Relaxed structures from a DFT study of Cl2 adsorbed on TiN(111), with a full layer of O in the places of the next N

They can include metastable forms and reference structures, such as a clean host or a free molecule. Learned potentials proposed many of the starting structures, and made any amorphous part.

A slab (Cl2N36O24Ti48), relaxed in r2SCAN+rVV10 with the first 48 atoms held:
110
Lattice="10.3475 0 0 -5.1737 8.9612 0 0 0 26" pbc="T T F"
O 1.725 0 5
O 6.898 0 5
O -0.862 1.494 5
O 4.311 1.494 5
O 1.725 2.987 5
O 6.898 2.987 5
O -0.862 4.481 5
O 4.311 4.481 5
O -3.449 5.974 5
O 1.725 5.974 5
O -0.862 7.468 5
O 4.311 7.468 5
Ti 3.449 0 5.95
Ti 8.623 0 5.95
Ti 0.862 1.494 5.95
Ti 6.036 1.494 5.95
Ti -1.725 2.987 5.95
Ti 3.449 2.987 5.95
Ti 0.862 4.481 5.95
Ti 6.036 4.481 5.95
Ti -1.725 5.974 5.95
Ti 3.449 5.974 5.95
Ti -4.311 7.468 5.95
Ti 0.862 7.468 5.95
N 0 0 7.17
N 5.174 0 7.17
N 2.587 1.494 7.17
N 7.761 1.494 7.17
N 0 2.987 7.17
N 5.174 2.987 7.17
N -2.587 4.481 7.17
N 2.587 4.481 7.17
N 0 5.974 7.17
N 5.174 5.974 7.17
N -2.587 7.468 7.17
N 2.587 7.468 7.17
Ti 1.725 0 8.389
Ti 6.898 0 8.389
Ti -0.862 1.494 8.389
Ti 4.311 1.494 8.389
Ti 1.725 2.987 8.389
Ti 6.898 2.987 8.389
Ti -0.862 4.481 8.389
Ti 4.311 4.481 8.389
Ti -3.449 5.974 8.389
Ti 1.725 5.974 8.389
Ti -0.862 7.468 8.389
Ti 4.311 7.468 8.389
N 3.45 0.002 9.609
N 8.624 0.002 9.609
N 0.863 1.495 9.61
N 6.037 1.495 9.609
N -1.723 2.989 9.609
N 3.45 2.989 9.609
N 0.863 4.482 9.609
N 6.037 4.482 9.609
N -1.724 5.976 9.609
N 3.45 5.976 9.609
N -4.311 7.469 9.609
N 0.863 7.469 9.609
Ti 0.001 0.003 10.821
Ti 5.175 0.003 10.817
Ti 2.589 1.496 10.819
Ti 7.762 1.496 10.818
Ti 0.002 2.99 10.821
Ti 5.176 2.99 10.818
Ti -2.586 4.484 10.819
Ti 2.588 4.483 10.82
Ti 0.001 5.977 10.82
Ti 5.175 5.977 10.819
Ti -2.585 7.471 10.82
Ti 2.588 7.47 10.819
N 1.726 0.003 12.059
N 6.9 0.002 12.057
N -0.861 1.496 12.06
N 4.313 1.496 12.056
N 1.726 2.989 12.059
N 6.9 2.99 12.057
N -0.861 4.483 12.059
N 4.313 4.483 12.058
N -3.448 5.977 12.059
N 1.726 5.976 12.059
N -0.861 7.47 12.058
N 4.312 7.47 12.059
Ti 3.456 0.009 13.3
Ti 8.63 0.012 13.304
Ti 0.871 1.505 13.306
Ti 6.04 1.506 13.3
Ti -1.718 2.998 13.302
Ti 3.455 3 13.299
Ti 0.87 4.494 13.304
Ti 6.042 4.492 13.303
Ti -1.718 5.984 13.302
Ti 3.456 5.988 13.303
Ti -4.304 7.479 13.303
Ti 0.868 7.48 13.301
O 0 0 14.226
O 5.175 0.003 14.228
O 2.595 1.495 14.226
O 7.754 1.495 14.224
O 0.001 2.991 14.225
O 5.175 2.988 14.228
O -2.587 4.481 14.229
O 2.589 4.482 14.228
O 0.001 5.976 14.228
O 5.175 5.975 14.228
O -2.585 7.469 14.229
O 2.587 7.47 14.229
Cl 0.972 1.514 17.124
Cl 9.329 1.546 17.132

A slab (Cl2N36O24Ti48), relaxed in r2SCAN+rVV10 with the first 48 atoms held:
110
Lattice="10.3475 0 0 -5.1737 8.9612 0 0 0 26" pbc="T T F"
O 1.725 0 5
O 6.898 0 5
O -0.862 1.494 5
O 4.311 1.494 5
O 1.725 2.987 5
O 6.898 2.987 5
O -0.862 4.481 5
O 4.311 4.481 5
O -3.449 5.974 5
O 1.725 5.974 5
O -0.862 7.468 5
O 4.311 7.468 5
Ti 3.449 0 5.95
Ti 8.623 0 5.95
Ti 0.862 1.494 5.95
Ti 6.036 1.494 5.95
Ti -1.725 2.987 5.95
Ti 3.449 2.987 5.95
Ti 0.862 4.481 5.95
Ti 6.036 4.481 5.95
Ti -1.725 5.974 5.95
Ti 3.449 5.974 5.95
Ti -4.311 7.468 5.95
Ti 0.862 7.468 5.95
N 0 0 7.17
N 5.174 0 7.17
N 2.587 1.494 7.17
N 7.761 1.494 7.17
N 0 2.987 7.17
N 5.174 2.987 7.17
N -2.587 4.481 7.17
N 2.587 4.481 7.17
N 0 5.974 7.17
N 5.174 5.974 7.17
N -2.587 7.468 7.17
N 2.587 7.468 7.17
Ti 1.725 0 8.389
Ti 6.898 0 8.389
Ti -0.862 1.494 8.389
Ti 4.311 1.494 8.389
Ti 1.725 2.987 8.389
Ti 6.898 2.987 8.389
Ti -0.862 4.481 8.389
Ti 4.311 4.481 8.389
Ti -3.449 5.974 8.389
Ti 1.725 5.974 8.389
Ti -0.862 7.468 8.389
Ti 4.311 7.468 8.389
N 3.45 0.002 9.609
N 8.623 0.002 9.609
N 0.863 1.495 9.609
N 6.036 1.495 9.609
N -1.724 2.989 9.609
N 3.45 2.989 9.609
N 0.863 4.482 9.609
N 6.037 4.482 9.61
N -1.724 5.975 9.609
N 3.45 5.975 9.609
N -4.311 7.469 9.609
N 0.863 7.469 9.609
Ti 0.002 0.003 10.817
Ti 5.175 0.002 10.819
Ti 2.588 1.496 10.819
Ti 7.762 1.496 10.819
Ti 0.002 2.99 10.819
Ti 5.175 2.99 10.821
Ti -2.586 4.483 10.821
Ti 2.588 4.484 10.819
Ti 0.001 5.977 10.82
Ti 5.175 5.977 10.819
Ti -2.586 7.47 10.82
Ti 2.588 7.47 10.817
N 1.726 0.003 12.058
N 6.899 0.002 12.057
N -0.861 1.496 12.057
N 4.313 1.495 12.059
N 1.726 2.99 12.059
N 6.899 2.989 12.06
N -0.861 4.483 12.059
N 4.313 4.483 12.059
N -3.448 5.976 12.059
N 1.725 5.977 12.058
N -0.861 7.47 12.059
N 4.312 7.47 12.056
Ti 3.458 0.013 13.302
Ti 8.631 0.009 13.299
Ti 0.869 1.505 13.303
Ti 6.044 1.507 13.304
Ti -1.719 2.999 13.303
Ti 3.454 3 13.303
Ti 0.867 4.492 13.302
Ti 6.042 4.494 13.305
Ti -1.717 5.987 13.303
Ti 3.454 5.985 13.3
Ti -4.302 7.48 13.3
Ti 0.87 7.479 13.301
O 0 0.001 14.228
O 5.176 0.002 14.229
O 2.587 1.495 14.228
O 7.764 1.489 14.225
O 0 2.987 14.229
O 5.172 2.986 14.225
O -2.585 4.482 14.226
O 2.587 4.483 14.228
O 0.001 5.976 14.229
O 5.17 5.982 14.225
O -2.587 7.47 14.228
O 2.588 7.47 14.228
Cl 6.914 2.831 17.136
Cl 5.924 4.557 17.11

A slab (Cl2N36O24Ti48), relaxed in r2SCAN+rVV10 with the first 48 atoms held:
110
Lattice="10.3475 0 0 -5.1737 8.9612 0 0 0 26" pbc="T T F"
O 1.725 0 5
O 6.898 0 5
O -0.862 1.494 5
O 4.311 1.494 5
O 1.725 2.987 5
O 6.898 2.987 5
O -0.862 4.481 5
O 4.311 4.481 5
O -3.449 5.974 5
O 1.725 5.974 5
O -0.862 7.468 5
O 4.311 7.468 5
Ti 3.449 0 5.95
Ti 8.623 0 5.95
Ti 0.862 1.494 5.95
Ti 6.036 1.494 5.95
Ti -1.725 2.987 5.95
Ti 3.449 2.987 5.95
Ti 0.862 4.481 5.95
Ti 6.036 4.481 5.95
Ti -1.725 5.974 5.95
Ti 3.449 5.974 5.95
Ti -4.311 7.468 5.95
Ti 0.862 7.468 5.95
N 0 0 7.17
N 5.174 0 7.17
N 2.587 1.494 7.17
N 7.761 1.494 7.17
N 0 2.987 7.17
N 5.174 2.987 7.17
N -2.587 4.481 7.17
N 2.587 4.481 7.17
N 0 5.974 7.17
N 5.174 5.974 7.17
N -2.587 7.468 7.17
N 2.587 7.468 7.17
Ti 1.725 0 8.389
Ti 6.898 0 8.389
Ti -0.862 1.494 8.389
Ti 4.311 1.494 8.389
Ti 1.725 2.987 8.389
Ti 6.898 2.987 8.389
Ti -0.862 4.481 8.389
Ti 4.311 4.481 8.389
Ti -3.449 5.974 8.389
Ti 1.725 5.974 8.389
Ti -0.862 7.468 8.389
Ti 4.311 7.468 8.389
N 3.45 0.002 9.609
N 8.624 0.002 9.609
N 0.863 1.496 9.609
N 6.036 1.495 9.609
N -1.724 2.989 9.609
N 3.45 2.989 9.61
N 0.863 4.482 9.609
N 6.037 4.482 9.609
N -1.724 5.976 9.609
N 3.45 5.976 9.609
N -4.311 7.469 9.609
N 0.864 7.469 9.609
Ti 0.002 0.003 10.82
Ti 5.174 0.002 10.82
Ti 2.587 1.495 10.82
Ti 7.761 1.496 10.817
Ti 0.001 2.991 10.819
Ti 5.175 2.989 10.82
Ti -2.586 4.484 10.82
Ti 2.588 4.484 10.817
Ti 0.001 5.977 10.82
Ti 5.176 5.976 10.819
Ti -2.585 7.47 10.819
Ti 2.59 7.47 10.82
N 1.725 0.004 12.058
N 6.9 0.003 12.059
N -0.861 1.496 12.059
N 4.314 1.497 12.058
N 1.726 2.989 12.059
N 6.899 2.989 12.059
N -0.86 4.482 12.058
N 4.313 4.483 12.059
N -3.449 5.975 12.058
N 1.726 5.976 12.059
N -0.86 7.47 12.058
N 4.311 7.47 12.059
Ti 3.458 0.014 13.297
Ti 8.629 0.011 13.306
Ti 0.871 1.503 13.31
Ti 6.043 1.507 13.304
Ti -1.717 2.999 13.302
Ti 3.457 2.999 13.303
Ti 0.869 4.492 13.304
Ti 6.045 4.496 13.309
Ti -1.716 5.983 13.294
Ti 3.455 5.987 13.306
Ti -4.308 7.479 13.292
Ti 0.865 7.48 13.304
O 0 0.003 14.226
O 5.175 0.002 14.227
O 2.587 1.495 14.228
O 7.761 1.495 14.227
O 0.002 2.987 14.227
O 5.175 2.989 14.227
O -2.587 4.481 14.228
O 2.587 4.482 14.227
O 0.002 5.976 14.227
O 5.173 5.973 14.226
O -2.584 7.47 14.229
O 2.587 7.469 14.227
Cl -3.095 7.402 16.863
Cl -3.592 7.347 18.802

A slab (Cl2N36O24Ti48), relaxed in r2SCAN+rVV10 with the first 48 atoms held:
110
Lattice="10.3475 0 0 -5.1737 8.9612 0 0 0 26" pbc="T T F"
O 1.725 0 5
O 6.898 0 5
O -0.862 1.494 5
O 4.311 1.494 5
O 1.725 2.987 5
O 6.898 2.987 5
O -0.862 4.481 5
O 4.311 4.481 5
O -3.449 5.974 5
O 1.725 5.974 5
O -0.862 7.468 5
O 4.311 7.468 5
Ti 3.449 0 5.95
Ti 8.623 0 5.95
Ti 0.862 1.494 5.95
Ti 6.036 1.494 5.95
Ti -1.725 2.987 5.95
Ti 3.449 2.987 5.95
Ti 0.862 4.481 5.95
Ti 6.036 4.481 5.95
Ti -1.725 5.974 5.95
Ti 3.449 5.974 5.95
Ti -4.311 7.468 5.95
Ti 0.862 7.468 5.95
N 0 0 7.17
N 5.174 0 7.17
N 2.587 1.494 7.17
N 7.761 1.494 7.17
N 0 2.987 7.17
N 5.174 2.987 7.17
N -2.587 4.481 7.17
N 2.587 4.481 7.17
N 0 5.974 7.17
N 5.174 5.974 7.17
N -2.587 7.468 7.17
N 2.587 7.468 7.17
Ti 1.725 0 8.389
Ti 6.898 0 8.389
Ti -0.862 1.494 8.389
Ti 4.311 1.494 8.389
Ti 1.725 2.987 8.389
Ti 6.898 2.987 8.389
Ti -0.862 4.481 8.389
Ti 4.311 4.481 8.389
Ti -3.449 5.974 8.389
Ti 1.725 5.974 8.389
Ti -0.862 7.468 8.389
Ti 4.311 7.468 8.389
N 3.451 0.002 9.609
N 8.624 0.002 9.609
N 0.863 1.495 9.609
N 6.037 1.495 9.609
N -1.724 2.989 9.609
N 3.45 2.988 9.609
N 0.863 4.482 9.609
N 6.037 4.482 9.609
N -1.724 5.976 9.609
N 3.45 5.975 9.609
N -4.311 7.469 9.609
N 0.863 7.469 9.609
Ti 0.002 0.003 10.819
Ti 5.177 0.003 10.82
Ti 2.588 1.496 10.819
Ti 7.762 1.496 10.819
Ti 0.001 2.989 10.819
Ti 5.175 2.99 10.817
Ti -2.586 4.485 10.82
Ti 2.588 4.482 10.82
Ti 0.001 5.977 10.817
Ti 5.175 5.977 10.82
Ti -2.586 7.471 10.819
Ti 2.589 7.47 10.82
N 1.727 0.003 12.057
N 6.898 0.002 12.058
N -0.862 1.497 12.057
N 4.312 1.496 12.059
N 1.727 2.991 12.058
N 6.899 2.989 12.059
N -0.861 4.483 12.059
N 4.313 4.483 12.059
N -3.447 5.975 12.058
N 1.726 5.977 12.059
N -0.861 7.47 12.059
N 4.312 7.469 12.057
Ti 3.453 0.012 13.307
Ti 8.625 0.011 13.292
Ti 0.871 1.509 13.295
Ti 6.043 1.506 13.304
Ti -1.716 2.997 13.308
Ti 3.456 3 13.304
Ti 0.869 4.493 13.303
Ti 6.043 4.493 13.304
Ti -1.718 5.986 13.304
Ti 3.457 5.988 13.308
Ti -4.303 7.475 13.293
Ti 0.869 7.48 13.304
O 0.001 0.002 14.225
O 5.174 0.002 14.227
O 2.588 1.495 14.226
O 7.762 1.496 14.227
O 0 2.989 14.227
O 5.174 2.988 14.227
O -2.586 4.481 14.227
O 2.588 4.482 14.227
O 0.001 5.976 14.227
O 5.173 5.975 14.227
O -2.586 7.47 14.227
O 2.587 7.468 14.227
Cl 0.118 0.072 16.876
Cl 0.227 0.139 18.875

A slab (Cl2N36O24Ti48), relaxed in r2SCAN+rVV10 with the first 48 atoms held:
110
Lattice="10.3475 0 0 -5.1737 8.9612 0 0 0 26" pbc="T T F"
O 1.725 0 5
O 6.898 0 5
O -0.862 1.494 5
O 4.311 1.494 5
O 1.725 2.987 5
O 6.898 2.987 5
O -0.862 4.481 5
O 4.311 4.481 5
O -3.449 5.974 5
O 1.725 5.974 5
O -0.862 7.468 5
O 4.311 7.468 5
Ti 3.449 0 5.95
Ti 8.623 0 5.95
Ti 0.862 1.494 5.95
Ti 6.036 1.494 5.95
Ti -1.725 2.987 5.95
Ti 3.449 2.987 5.95
Ti 0.862 4.481 5.95
Ti 6.036 4.481 5.95
Ti -1.725 5.974 5.95
Ti 3.449 5.974 5.95
Ti -4.311 7.468 5.95
Ti 0.862 7.468 5.95
N 0 0 7.17
N 5.174 0 7.17
N 2.587 1.494 7.17
N 7.761 1.494 7.17
N 0 2.987 7.17
N 5.174 2.987 7.17
N -2.587 4.481 7.17
N 2.587 4.481 7.17
N 0 5.974 7.17
N 5.174 5.974 7.17
N -2.587 7.468 7.17
N 2.587 7.468 7.17
Ti 1.725 0 8.389
Ti 6.898 0 8.389
Ti -0.862 1.494 8.389
Ti 4.311 1.494 8.389
Ti 1.725 2.987 8.389
Ti 6.898 2.987 8.389
Ti -0.862 4.481 8.389
Ti 4.311 4.481 8.389
Ti -3.449 5.974 8.389
Ti 1.725 5.974 8.389
Ti -0.862 7.468 8.389
Ti 4.311 7.468 8.389
N 3.461 0 9.617
N 8.601 0.005 9.598
N 0.859 1.495 9.601
N 6.032 1.484 9.617
N -1.725 2.988 9.613
N 3.453 2.983 9.611
N 0.876 4.469 9.605
N 6.041 4.484 9.601
N -1.714 5.998 9.601
N 3.457 5.96 9.604
N -4.312 7.47 9.613
N 0.863 7.473 9.619
Ti 10.292 0.018 10.786
Ti 2.565 1.438 10.828
Ti 0.009 2.975 10.838
Ti 5.24 2.983 10.829
Ti -2.571 4.544 10.783
Ti 2.608 4.453 10.837
Ti 0.021 5.955 10.776
Ti 5.186 5.96 10.837
Ti 2.601 7.443 10.78
Ti 5.143 0.064 10.934
Ti 7.715 1.48 10.879
Ti -2.546 7.508 10.882
N 4.272 1.562 11.938
N 9.484 1.483 12.046
N 6.946 3.049 12.004
N -0.834 4.487 12.049
N -3.433 5.974 12.044
N -0.825 7.438 12.034
N 1.738 8.919 12.036
N -3.522 8.954 12.004
N 1.741 2.976 12.063
N 4.319 4.462 12.061
N 1.724 5.976 12.065
N 4.295 7.448 12.053
Ti 0.873 1.445 13.238
Ti 3.525 2.873 13.166
Ti 8.602 2.991 13.214
Ti 6.088 4.453 13.24
Ti -1.702 5.974 13.238
Ti -4.293 7.498 13.214
Ti 0.855 7.495 13.183
Ti 3.45 8.95 13.24
Ti 0.872 4.47 13.434
Ti 3.475 5.98 13.424
O 0.02 2.991 14.202
O -2.577 4.468 14.211
O 2.593 4.477 14.217
O 0.014 5.964 14.223
O 5.169 5.956 14.204
O 2.588 7.451 14.225
O -5.161 8.949 14.213
O 2.6 1.444 14.338
O 5.217 2.955 14.339
O 7.818 1.503 14.352
O -2.615 7.428 14.35
O 0.019 8.938 14.606
Ti 6.145 1.553 15.02
Ti -1.822 8.901 15.019
Cl 6.267 1.792 17.188
Cl -2.086 8.914 17.188

A slab (Cl2N36O24Ti48), relaxed in rev-vdW-DF2 with the first 48 atoms held:
110
Lattice="10.362 0 0 -5.181 8.9737 0 0 0 26.0364" pbc="T T F"
O 1.727 0 5.007
O 6.908 0 5.007
O -0.863 1.496 5.007
O 4.317 1.496 5.007
O 1.727 2.991 5.007
O 6.908 2.991 5.007
O -0.863 4.487 5.007
O 4.317 4.487 5.007
O -3.454 5.982 5.007
O 1.727 5.982 5.007
O -0.863 7.479 5.007
O 4.317 7.479 5.007
Ti 3.454 0 5.958
Ti 8.635 0 5.958
Ti 0.863 1.496 5.958
Ti 6.045 1.496 5.958
Ti -1.727 2.991 5.958
Ti 3.454 2.991 5.958
Ti 0.863 4.487 5.958
Ti 6.045 4.487 5.958
Ti -1.727 5.982 5.958
Ti 3.454 5.982 5.958
Ti -4.317 7.479 5.958
Ti 0.863 7.479 5.958
N 0 0 7.18
N 5.181 0 7.18
N 2.591 1.496 7.18
N 7.772 1.496 7.18
N 0 2.991 7.18
N 5.181 2.991 7.18
N -2.591 4.487 7.18
N 2.591 4.487 7.18
N 0 5.982 7.18
N 5.181 5.982 7.18
N -2.591 7.479 7.18
N 2.591 7.479 7.18
Ti 1.727 0 8.401
Ti 6.908 0 8.401
Ti -0.863 1.496 8.401
Ti 4.317 1.496 8.401
Ti 1.727 2.991 8.401
Ti 6.908 2.991 8.401
Ti -0.863 4.487 8.401
Ti 4.317 4.487 8.401
Ti -3.454 5.982 8.401
Ti 1.727 5.982 8.401
Ti -0.863 7.479 8.401
Ti 4.317 7.479 8.401
N 3.455 0.002 9.622
N 8.636 0.002 9.622
N 0.864 1.497 9.621
N 6.045 1.497 9.621
N -1.726 2.993 9.623
N 3.454 2.993 9.623
N 0.864 4.488 9.622
N 6.045 4.489 9.622
N -1.726 5.984 9.621
N 3.455 5.984 9.621
N -4.317 7.48 9.623
N 0.864 7.48 9.623
Ti 0.002 0.005 10.835
Ti 5.182 0.005 10.833
Ti 2.59 1.498 10.834
Ti 7.771 1.498 10.834
Ti 0.004 2.993 10.835
Ti 5.185 2.993 10.833
Ti -2.589 4.492 10.834
Ti 2.592 4.493 10.835
Ti -0.001 5.985 10.834
Ti 5.18 5.984 10.834
Ti -2.587 7.48 10.835
Ti 2.594 7.48 10.834
N 1.728 0.004 12.073
N 6.909 0.003 12.072
N -0.861 1.498 12.073
N 4.32 1.498 12.071
N 1.727 2.993 12.073
N 6.908 2.993 12.072
N -0.863 4.491 12.073
N 4.319 4.491 12.072
N -3.452 5.984 12.073
N 1.73 5.984 12.073
N -0.863 7.48 12.073
N 4.317 7.48 12.073
Ti 3.461 0.009 13.317
Ti 8.642 0.012 13.319
Ti 0.871 1.507 13.33
Ti 6.048 1.506 13.326
Ti -1.721 3.002 13.309
Ti 3.46 3.003 13.306
Ti 0.871 4.498 13.318
Ti 6.05 4.497 13.317
Ti -1.72 5.992 13.33
Ti 3.46 5.995 13.331
Ti -4.311 7.489 13.31
Ti 0.869 7.489 13.307
O 0.001 2.994 14.25
O 0 0.002 14.252
O 5.181 0.004 14.255
O 2.595 1.496 14.252
O 7.766 1.496 14.252
O 5.183 2.991 14.255
O -2.59 4.489 14.255
O 2.592 4.49 14.255
O -0.001 5.983 14.255
O 5.18 5.983 14.255
O -2.588 7.479 14.255
O 2.592 7.48 14.255
Cl 0.97 1.665 17.212
Cl 9.322 1.696 17.252

A slab (Cl2N36O24Ti48), relaxed in vdW-DF2 with the first 48 atoms held:
110
Lattice="10.6041 0 0 -5.3021 9.1834 0 0 0 26.6448" pbc="T T F"
O 1.768 0 5.124
O 7.069 0 5.124
O -0.883 1.531 5.124
O 4.418 1.531 5.124
O 1.768 3.061 5.124
O 7.069 3.061 5.124
O -0.883 4.592 5.124
O 4.418 4.592 5.124
O -3.535 6.122 5.124
O 1.768 6.122 5.124
O -0.883 7.653 5.124
O 4.418 7.653 5.124
Ti 3.534 0 6.098
Ti 8.837 0 6.098
Ti 0.883 1.531 6.098
Ti 6.186 1.531 6.098
Ti -1.768 3.061 6.098
Ti 3.534 3.061 6.098
Ti 0.883 4.592 6.098
Ti 6.186 4.592 6.098
Ti -1.768 6.122 6.098
Ti 3.534 6.122 6.098
Ti -4.418 7.653 6.098
Ti 0.883 7.653 6.098
N 0 0 7.348
N 5.302 0 7.348
N 2.651 1.531 7.348
N 7.953 1.531 7.348
N 0 3.061 7.348
N 5.302 3.061 7.348
N -2.651 4.592 7.348
N 2.651 4.592 7.348
N 0 6.122 7.348
N 5.302 6.122 7.348
N -2.651 7.653 7.348
N 2.651 7.653 7.348
Ti 1.768 0 8.597
Ti 7.069 0 8.597
Ti -0.883 1.531 8.597
Ti 4.418 1.531 8.597
Ti 1.768 3.061 8.597
Ti 7.069 3.061 8.597
Ti -0.883 4.592 8.597
Ti 4.418 4.592 8.597
Ti -3.535 6.122 8.597
Ti 1.768 6.122 8.597
Ti -0.883 7.653 8.597
Ti 4.418 7.653 8.597
N 3.535 0.001 9.832
N 8.838 0.001 9.832
N 0.884 4.593 9.832
N 6.186 4.593 9.832
N 0.884 1.532 9.852
N 6.186 1.532 9.852
N -1.766 3.062 9.852
N 3.536 3.063 9.852
N -1.767 6.124 9.852
N 3.535 6.124 9.852
N -4.417 7.654 9.852
N 0.885 7.654 9.852
Ti 5.273 0.003 11.087
Ti 10.575 0.003 11.089
Ti 2.668 1.508 11.087
Ti 7.97 1.507 11.088
Ti 0.016 3.091 11.093
Ti 5.319 3.091 11.09
Ti 2.622 4.594 11.089
Ti 7.924 4.594 11.087
Ti 0.016 6.099 11.089
Ti 5.319 6.099 11.088
Ti -2.634 7.682 11.092
Ti 2.667 7.682 11.091
N 7.083 0.001 12.35
N 7.064 3.075 12.35
N 1.781 0.002 12.351
N 4.413 1.522 12.351
N 9.714 1.521 12.353
N 1.762 3.074 12.351
N -0.87 4.594 12.351
N 4.432 4.594 12.35
N 1.762 6.112 12.354
N 7.064 6.113 12.353
N -0.889 7.666 12.351
N 4.413 7.665 12.351
Ti 0.888 1.54 13.567
Ti 6.188 1.539 13.567
Ti -1.76 3.069 13.57
Ti 3.54 3.068 13.569
Ti -1.764 6.13 13.57
Ti 3.538 6.133 13.569
Ti -4.413 7.66 13.572
Ti 0.889 7.661 13.569
Ti 3.54 0.008 13.783
Ti 8.842 0.01 13.787
Ti 0.89 4.602 13.789
Ti 6.191 4.601 13.786
O 5.288 0.002 14.569
O 2.663 1.52 14.568
O 7.955 1.52 14.566
O 0.009 3.079 14.565
O 5.311 3.077 14.568
O 2.638 4.592 14.57
O 7.939 4.591 14.57
O 0.007 6.111 14.57
O 5.31 6.111 14.569
O -2.642 7.669 14.568
O 2.66 7.67 14.568
O 5.289 9.182 14.565
Cl 1 1.506 17.577
Cl 9.547 1.497 17.607

A slab (Cl2N36O24Ti48), relaxed in rev-vdW-DF2 with the first 48 atoms held:
110
Lattice="10.362 0 0 -5.181 8.9737 0 0 0 26.0364" pbc="T T F"
O 1.727 0 5.007
O 6.908 0 5.007
O -0.863 1.496 5.007
O 4.317 1.496 5.007
O 1.727 2.991 5.007
O 6.908 2.991 5.007
O -0.863 4.487 5.007
O 4.317 4.487 5.007
O -3.454 5.982 5.007
O 1.727 5.982 5.007
O -0.863 7.479 5.007
O 4.317 7.479 5.007
Ti 3.454 0 5.958
Ti 8.635 0 5.958
Ti 0.863 1.496 5.958
Ti 6.045 1.496 5.958
Ti -1.727 2.991 5.958
Ti 3.454 2.991 5.958
Ti 0.863 4.487 5.958
Ti 6.045 4.487 5.958
Ti -1.727 5.982 5.958
Ti 3.454 5.982 5.958
Ti -4.317 7.479 5.958
Ti 0.863 7.479 5.958
N 0 0 7.18
N 5.181 0 7.18
N 2.591 1.496 7.18
N 7.772 1.496 7.18
N 0 2.991 7.18
N 5.181 2.991 7.18
N -2.591 4.487 7.18
N 2.591 4.487 7.18
N 0 5.982 7.18
N 5.181 5.982 7.18
N -2.591 7.479 7.18
N 2.591 7.479 7.18
Ti 1.727 0 8.401
Ti 6.908 0 8.401
Ti -0.863 1.496 8.401
Ti 4.317 1.496 8.401
Ti 1.727 2.991 8.401
Ti 6.908 2.991 8.401
Ti -0.863 4.487 8.401
Ti 4.317 4.487 8.401
Ti -3.454 5.982 8.401
Ti 1.727 5.982 8.401
Ti -0.863 7.479 8.401
Ti 4.317 7.479 8.401
N 3.465 0 9.629
N 8.613 0.006 9.61
N 0.859 1.497 9.613
N 6.041 1.487 9.629
N -1.727 2.991 9.626
N 3.458 2.987 9.625
N 0.877 4.475 9.617
N 6.049 4.491 9.614
N -1.717 6.007 9.613
N 3.462 5.969 9.617
N -4.317 7.48 9.625
N 0.863 7.485 9.631
Ti 10.309 0.015 10.799
Ti 2.567 1.444 10.841
Ti 5.245 2.99 10.842
Ti -2.573 4.546 10.796
Ti 0.019 5.964 10.793
Ti 2.604 7.455 10.797
Ti 5.151 0.063 10.941
Ti 7.73 1.484 10.89
Ti 0.01 2.981 10.851
Ti 2.609 4.464 10.852
Ti 5.191 5.969 10.85
Ti -2.552 7.515 10.894
N 4.28 1.561 11.958
N 6.954 3.049 12.022
N -3.522 8.966 12.021
N 9.498 1.485 12.06
N 1.744 2.982 12.079
N -0.835 4.493 12.064
N 4.323 4.469 12.077
N -3.439 5.982 12.058
N 1.727 5.985 12.08
N -0.829 7.453 12.052
N 4.302 7.459 12.068
N 1.737 8.935 12.053
Ti 3.531 2.875 13.184
Ti 8.614 2.998 13.232
Ti -4.303 7.51 13.232
Ti 0.859 7.5 13.199
Ti 0.871 1.446 13.252
Ti 6.098 4.46 13.255
Ti -1.702 5.984 13.253
Ti 3.452 8.961 13.255
Ti 0.875 4.473 13.448
Ti 3.481 5.985 13.439
O 0.019 2.993 14.23
O -2.58 4.475 14.237
O 2.597 4.483 14.245
O 0.012 5.973 14.248
O 5.178 5.965 14.232
O 2.591 7.463 14.25
O -5.17 8.962 14.239
O 2.603 1.447 14.362
O 7.829 1.505 14.375
O 5.224 2.96 14.363
O -2.619 7.437 14.374
O 0.018 8.951 14.648
Ti 6.155 1.557 15.06
Ti -1.828 8.914 15.059
Cl 6.283 1.811 17.235
Cl -2.115 8.928 17.233
